Relaxed structures: P21 HfZrO4(001) [ferroelectric hafnia (100)] on R-3m Sb2Te3(0001)

3 cells of HfZrO4(001) on 5 of Sb2Te3(0001), with [110] along [10-10]; the film is strained by +3.9% and −0.1% in the plane and −1.1% along its normal. The learned potential PET-MAD placed the film on the substrate, for up to three pairs of terminations. DFT then relaxed up to 6 Å on each side of the interface, with the rest of the substrate held and the rest of the film rigid, and the same atoms of each slab alone.

The strained slab of P21 HfZrO4(001) [ferroelectric hafnia (100)] alone (24 Hf, 96 O and 24 Zr atoms), relaxed in r2SCAN+rVV10:
144
Lattice="0 7.4168 0 -10.7052 -3.7084 0 0 0 33.6" pbc="T T F"
O -7.479 0.553 6.685
O -0.342 0.553 6.685
O -3.91 4.262 6.685
O -3.858 0.658 6.875
O -7.426 4.366 6.875
O -0.289 4.366 6.875
Hf -9.318 -3.119 7.637
Hf -5.75 0.59 7.637
Hf -2.181 4.298 7.637
Hf -9.215 0.597 7.773
Hf -2.079 0.597 7.773
Hf -5.647 4.306 7.773
O -5.406 -1.202 8.463
O -8.975 2.506 8.463
O -1.838 2.506 8.463
O -9.197 -1.332 8.638
O -5.629 2.376 8.638
O -2.061 6.085 8.638
O -7.392 0.536 9.24
O -0.255 0.536 9.24
O -3.823 4.244 9.24
O -10.588 0.684 9.556
O -3.451 0.684 9.556
O -7.02 4.393 9.556
Zr -3.807 -1.319 10.162
Zr -7.375 2.39 10.162
Zr -0.238 2.39 10.162
Zr -7.404 -1.211 10.407
Zr -3.836 2.497 10.407
Zr -0.268 6.206 10.407
O -5.508 -0.639 11.051
O -9.076 3.07 11.051
O -1.94 3.07 11.051
O -9.282 -1.126 11.425
O -5.713 2.583 11.425
O -2.145 6.291 11.425
O -7.515 0.767 11.77
O -0.378 0.767 11.77
O -3.947 4.475 11.77
O -7.256 -2.479 12.199
O -3.688 1.23 12.199
O -0.12 4.938 12.199
Hf -9.225 -3.051 12.757
Hf -5.656 0.658 12.757
Hf -2.088 4.366 12.757
Hf -9.122 0.524 13.075
Hf -1.986 0.524 13.075
Hf -5.554 4.232 13.075
O -5.038 -1.116 13.605
O -8.607 2.592 13.605
O -1.47 2.592 13.605
O -9.059 -1.377 14.092
O -5.491 2.331 14.092
O -1.922 6.04 14.092
O -7.277 0.481 14.297
O -0.141 0.481 14.297
O -3.709 4.19 14.297
O -10.366 0.739 14.795
O -3.229 0.739 14.795
O -6.797 4.447 14.795
Zr -7.348 2.38 15.339
Zr -0.211 2.381 15.339
Zr -3.78 6.089 15.339
Zr -7.441 -1.203 15.65
Zr -3.873 2.505 15.65
Zr -0.305 6.213 15.65
O -5.474 -0.585 16.218
O -9.043 3.124 16.218
O -1.906 3.124 16.218
O -9.299 -1.109 16.718
O -5.73 2.6 16.718
O -2.162 6.308 16.718
O -7.521 0.752 16.905
O -0.384 0.752 16.905
O -3.952 4.461 16.905
O -7.256 -2.48 17.389
O -3.687 1.229 17.389
O -0.119 4.937 17.389
Hf -9.224 -3.052 17.947
Hf -5.655 0.657 17.947
Hf -2.087 4.365 17.947
Hf -9.121 0.523 18.265
Hf -1.985 0.523 18.265
Hf -5.553 4.231 18.265
O -5.038 -1.117 18.796
O -8.606 2.591 18.796
O -1.469 2.591 18.796
O -9.058 -1.378 19.282
O -5.49 2.33 19.282
O -1.921 6.039 19.282
O -7.277 0.48 19.487
O -0.14 0.48 19.487
O -3.708 4.189 19.487
O -10.365 0.738 19.985
O -3.228 0.738 19.985
O -6.796 4.447 19.985
Zr -7.347 2.38 20.529
Zr -0.21 2.38 20.529
Zr -3.779 6.088 20.529
Zr -7.441 -1.204 20.84
Zr -3.872 2.504 20.84
Zr -0.304 6.213 20.84
O -5.474 -0.586 21.408
O -9.042 3.123 21.408
O -1.905 3.123 21.408
O -9.28 -1.103 21.842
O -5.712 2.606 21.842
O -2.143 6.314 21.842
O -7.505 0.758 22.191
O -0.368 0.758 22.191
O -3.936 4.467 22.191
O -3.702 1.157 22.555
O -7.271 4.866 22.555
O -0.134 4.866 22.555
Hf -9.194 -3.04 23.173
Hf -5.626 0.669 23.173
Hf -2.057 4.377 23.173
Hf -9.135 0.56 23.462
Hf -1.998 0.56 23.462
Hf -5.567 4.268 23.462
O -5.29 -1.129 24.077
O -8.859 2.579 24.077
O -1.722 2.579 24.077
O -9.088 -1.315 24.344
O -5.519 2.394 24.344
O -1.951 6.102 24.344
O -7.355 0.575 24.923
O -0.218 0.575 24.923
O -3.787 4.284 24.923
O -10.613 0.655 25.155
O -3.476 0.655 25.155
O -7.045 4.363 25.155
Zr -7.39 -1.23 25.941
Zr -3.75 -1.238 25.859
Zr -7.319 2.471 25.859
Zr -3.821 2.478 25.941
Zr -0.182 2.471 25.859
Zr -0.253 6.186 25.941
O -5.527 -1.155 26.786
O -9.095 2.553 26.786
O -1.958 2.553 26.786
O -9.121 -1.281 26.923
O -5.552 2.427 26.923
O -1.984 6.136 26.923

The interface (24 Hf, 96 O, 30 Sb, 45 Te and 24 Zr atoms), relaxed in r2SCAN+rVV10:
219
Lattice="0 7.4168 0 -10.7052 -3.7084 0 0 0 64" pbc="T T F"
Te -8.559 0 6.669
Te -4.277 0 6.669
Te -10.701 3.709 6.669
Te -6.418 3.709 6.669
Te -2.136 3.709 6.669
Sb -8.56 -2.469 8.36
Sb -10.701 1.239 8.36
Sb -6.419 1.239 8.36
Sb -2.137 1.239 8.36
Sb -4.278 4.948 8.36
Te -10.703 -1.234 10.332
Te -6.421 -1.234 10.332
Te -8.562 2.474 10.332
Te -4.28 2.474 10.332
Te -2.139 6.183 10.332
Sb -8.564 0 12.3
Sb -4.282 0 12.3
Sb 0 0 12.3
Sb -6.423 3.708 12.3
Sb -2.141 3.708 12.3
Te -8.564 -2.472 14.001
Te -6.423 1.236 14.001
Te -2.141 1.236 14.001
Te -4.282 4.944 14.001
Te 0 4.944 14.001
Te -6.423 -1.236 17.03
Te -8.564 2.472 17.03
Te -4.282 2.472 17.03
Te 0 2.472 17.03
Te -2.141 6.181 17.03
Sb -8.564 0 18.731
Sb -4.282 0 18.731
Sb 0 0 18.731
Sb -6.423 3.708 18.731
Sb -2.141 3.708 18.731
Te -8.564 -2.472 20.705
Te -6.423 1.236 20.705
Te -2.141 1.236 20.705
Te -4.282 4.944 20.705
Te 0 4.944 20.705
Sb -6.423 -1.236 22.679
Sb -8.564 2.472 22.679
Sb -4.282 2.472 22.679
Sb 0 2.472 22.679
Sb -2.141 6.181 22.679
Te -8.564 0 24.38
Te -4.282 0 24.38
Te 0 0 24.38
Te -6.423 3.708 24.38
Te -2.141 3.708 24.38
Te -8.564 -2.472 27.409
Te -6.423 1.236 27.409
Te -2.141 1.236 27.409
Te -4.282 4.944 27.409
Te 0 4.944 27.409
Sb -6.423 -1.236 29.11
Sb -8.564 2.472 29.11
Sb -4.282 2.472 29.11
Sb 0 2.472 29.11
Sb -2.141 6.181 29.11
Te -8.553 0.004 31.1
Te -4.287 -0.004 31.075
Te -10.687 3.689 31.073
Te -6.446 3.704 31.082
Te -2.138 3.717 31.085
Sb -8.577 -2.532 33.077
Sb -6.389 1.162 33.056
Sb -2.137 1.184 33.087
Sb -4.274 4.866 33.054
Sb -0.017 4.861 33.072
Te -6.441 -1.253 34.741
Te -8.537 2.456 34.724
Te -2.18 6.153 34.702
Te -4.202 2.443 34.754
Te -0.038 2.433 34.788
O -9.117 0.505 37.107
O -1.933 0.675 37.119
O -5.534 4.185 37.097
O -8.902 -3.024 37.321
O -5.322 0.61 37.313
O -1.759 4.436 37.297
Zr -5.49 -1.412 37.964
Zr -9.024 2.341 37.952
Zr -1.866 2.483 37.977
Zr -9.035 -1.25 38.199
Zr -5.441 2.411 38.176
Zr -1.898 6.278 38.172
O -0.01 6.594 38.845
O -7.16 -0.847 38.883
O -3.582 2.873 38.883
O -3.786 -1.267 39.049
O -7.336 2.429 39.048
O -0.216 2.491 39.145
O -1.988 0.61 39.678
O -9.13 0.694 39.661
O -5.567 4.385 39.654
O -8.915 -2.635 40.002
O -5.341 1.088 39.997
O -1.775 4.794 39.976
Hf -0.157 0.641 40.6
Hf -7.299 0.659 40.583
Hf -3.723 4.371 40.571
Hf -3.619 0.613 40.916
Hf -7.187 4.324 40.914
Hf -0.06 4.292 40.9
O -6.726 -1.106 41.473
O -10.301 2.589 41.468
O -3.147 2.603 41.464
O -10.704 -1.346 41.849
O -7.143 2.377 41.825
O -3.573 6.084 41.825
O -8.901 0.519 42.199
O -1.768 0.525 42.212
O -5.332 4.23 42.2
O -4.856 0.765 42.641
O -8.425 4.473 42.641
O -1.288 4.473 42.641
Zr -5.407 -1.302 43.185
Zr -8.976 2.407 43.185
Zr -1.839 2.407 43.185
Zr -9.069 -1.177 43.496
Zr -5.501 2.531 43.496
Zr -1.932 6.239 43.496
O -7.102 -0.559 44.063
O -10.67 3.15 44.063
O -3.534 3.15 44.063
O -3.789 -1.083 44.564
O -7.358 2.626 44.564
O -0.221 2.626 44.564
O -9.148 0.778 44.751
O -2.011 0.778 44.751
O -5.58 4.487 44.751
O -8.883 -2.454 45.235
O -5.315 1.255 45.235
O -1.746 4.963 45.235
Hf -7.283 0.683 45.793
Hf -0.146 0.683 45.793
Hf -3.715 4.391 45.793
Hf -3.612 0.549 46.111
Hf -7.181 4.257 46.111
Hf -0.044 4.258 46.111
O -6.665 -1.091 46.642
O -10.233 2.618 46.642
O -3.097 2.618 46.642
O -10.686 -1.352 47.128
O -7.117 2.357 47.128
O -3.549 6.065 47.128
O -8.904 0.506 47.333
O -1.767 0.506 47.333
O -5.336 4.215 47.333
O -4.856 0.764 47.831
O -8.424 4.473 47.831
O -1.287 4.473 47.831
Zr -5.406 -1.303 48.375
Zr -8.975 2.406 48.375
Zr -1.838 2.406 48.375
Zr -9.068 -1.178 48.687
Zr -5.5 2.53 48.687
Zr -1.931 6.239 48.687
O -7.101 -0.56 49.254
O -10.669 3.149 49.254
O -3.533 3.149 49.254
O -3.789 -1.084 49.754
O -7.357 2.625 49.754
O -0.22 2.625 49.754
O -9.147 0.778 49.941
O -2.01 0.778 49.941
O -5.579 4.486 49.941
O -8.883 -2.454 50.425
O -5.314 1.254 50.425
O -1.746 4.962 50.425
Hf -7.282 0.682 50.983
Hf -0.145 0.682 50.983
Hf -3.714 4.39 50.983
Hf -3.611 0.548 51.301
Hf -7.18 4.257 51.301
Hf -0.043 4.257 51.301
O -6.664 -1.092 51.832
O -10.233 2.617 51.832
O -3.096 2.617 51.832
O -10.669 -1.339 52.25
O -7.101 2.369 52.25
O -3.532 6.078 52.25
O -8.923 0.516 52.639
O -1.786 0.516 52.639
O -5.355 4.225 52.639
O -4.896 0.718 53.017
O -8.464 4.427 53.017
O -1.327 4.427 53.017
Zr -5.417 -1.246 53.592
Zr -8.986 2.463 53.592
Zr -1.849 2.463 53.592
Zr -9.088 -1.226 53.883
Zr -5.52 2.483 53.883
Zr -1.951 6.191 53.883
O -7.147 -0.814 54.535
O -3.578 2.895 54.535
O -0.01 6.603 54.535
O -7.328 2.286 54.792
O -0.191 2.286 54.792
O -3.759 5.995 54.792
O -9.171 0.504 55.475
O -2.034 0.504 55.475
O -5.603 4.212 55.475
O -8.909 -2.867 55.631
O -5.341 0.842 55.631
O -1.772 4.55 55.631
Hf -7.245 0.586 56.304
Hf -0.108 0.586 56.304
Hf -3.676 4.295 56.304
Hf -3.674 0.521 56.602
Hf -7.243 4.229 56.602
Hf -0.106 4.229 56.602
O -7.164 -1.234 57.236
O -3.596 2.475 57.236
O -0.027 6.183 57.236
O -7.303 2.363 57.373
O -0.166 2.363 57.373
O -3.734 6.071 57.373

The strained slab of P21 HfZrO4(001) [ferroelectric hafnia (100)] alone (24 Hf, 96 O and 24 Zr atoms), relaxed in r2SCAN+rVV10:
144
Lattice="0 7.4168 0 -10.7052 -3.7084 0 0 0 33.6" pbc="T T F"
O -2.269 0.487 6.737
O -8.993 0.577 6.659
O -5.346 5.199 6.741
O -5.433 1.479 6.789
O -1.806 4.299 6.815
O -8.606 4.286 6.873
Zr -5.283 -0.357 7.635
Zr -8.95 2.317 7.614
Zr -1.997 2.302 7.57
Zr -5.551 3.369 7.582
Zr -8.9 -1.278 7.653
Zr -1.904 6.051 7.705
O -0.042 6.638 8.333
O -7.111 -0.605 8.389
O -0.121 2.348 8.369
O -3.696 3.099 8.394
O -3.656 -1.067 8.798
O -7.277 2.639 8.77
O -9.123 0.756 9.238
O -1.985 0.963 9.277
O -5.559 4.491 9.327
O -8.863 -2.505 9.532
O -5.301 0.831 9.505
O -1.739 4.751 9.521
Hf -0.114 0.755 10.064
Hf -7.263 0.66 10.16
Hf -3.714 4.379 10.18
Hf -3.576 0.558 10.508
Hf -7.197 4.284 10.5
Hf -0.025 4.406 10.509
O -10.272 2.681 11
O -6.773 -1.094 11.067
O -3.203 2.623 11.058
O -0.012 2.424 11.342
O -7.111 2.363 11.443
O -3.535 6.072 11.466
O -1.75 0.539 11.774
O -8.928 0.56 11.787
O -5.351 4.26 11.796
O -8.427 -2.92 12.214
O -4.858 0.789 12.214
O -1.29 4.497 12.214
Zr -5.409 -1.278 12.759
Zr -8.977 2.43 12.759
Zr -1.84 2.43 12.759
Zr -9.071 -1.154 13.07
Zr -5.502 2.554 13.07
Zr -1.934 6.263 13.07
O -7.104 -0.535 13.637
O -10.672 3.173 13.637
O -3.535 3.173 13.637
O -3.791 -1.059 14.138
O -7.359 2.649 14.138
O -0.223 2.649 14.138
O -9.15 0.802 14.325
O -2.013 0.802 14.325
O -5.581 4.51 14.325
O -8.885 -2.43 14.809
O -5.317 1.278 14.809
O -1.748 4.987 14.809
Hf -7.285 0.706 15.366
Hf -0.148 0.706 15.366
Hf -3.716 4.415 15.366
Hf -3.614 0.573 15.685
Hf -7.182 4.281 15.685
Hf -0.046 4.281 15.685
O -6.667 -1.067 16.215
O -10.235 2.641 16.215
O -3.098 2.641 16.215
O -10.687 -1.328 16.701
O -7.119 2.38 16.701
O -3.551 6.088 16.701
O -8.906 0.53 16.906
O -1.769 0.53 16.906
O -5.337 4.238 16.906
O -4.857 0.788 17.404
O -8.426 4.496 17.404
O -1.289 4.496 17.404
Zr -5.408 -1.279 17.949
Zr -8.976 2.429 17.949
Zr -1.84 2.429 17.949
Zr -9.07 -1.155 18.26
Zr -5.502 2.554 18.26
Zr -1.933 6.262 18.26
O -7.103 -0.536 18.827
O -10.671 3.172 18.827
O -3.534 3.172 18.827
O -3.79 -1.06 19.328
O -7.359 2.648 19.328
O -0.222 2.648 19.328
O -9.149 0.801 19.515
O -2.012 0.801 19.515
O -5.581 4.51 19.515
O -8.884 -2.431 19.998
O -5.316 1.277 19.998
O -1.747 4.986 19.998
Hf -7.284 0.705 20.556
Hf -0.147 0.705 20.556
Hf -3.716 4.414 20.556
Hf -3.613 0.572 20.875
Hf -7.182 4.28 20.875
Hf -0.045 4.28 20.875
O -6.666 -1.068 21.405
O -10.234 2.64 21.405
O -3.098 2.64 21.405
O -10.671 -1.315 21.823
O -7.102 2.393 21.823
O -3.534 6.101 21.823
O -8.925 0.54 22.212
O -1.788 0.54 22.212
O -5.356 4.248 22.212
O -4.898 0.742 22.591
O -8.466 4.45 22.591
O -1.329 4.45 22.591
Zr -5.419 -1.222 23.166
Zr -8.987 2.486 23.166
Zr -1.851 2.486 23.166
Zr -9.09 -1.202 23.457
Zr -5.521 2.506 23.457
Zr -1.953 6.215 23.457
O -7.148 -0.79 24.109
O -3.58 2.918 24.109
O -0.012 6.627 24.109
O -7.329 2.31 24.366
O -0.193 2.31 24.366
O -3.761 6.018 24.366
O -9.173 0.527 25.048
O -2.036 0.527 25.048
O -5.605 4.236 25.048
O -8.911 -2.843 25.204
O -5.342 0.865 25.204
O -1.774 4.574 25.204
Hf -7.247 0.61 25.878
Hf -0.11 0.61 25.878
Hf -3.678 4.318 25.878
Hf -3.676 0.544 26.175
Hf -7.245 4.253 26.175
Hf -0.108 4.253 26.175
O -7.166 -1.21 26.809
O -3.597 2.498 26.809
O -0.029 6.207 26.809
O -7.304 2.387 26.946
O -0.168 2.387 26.946
O -3.736 6.095 26.946
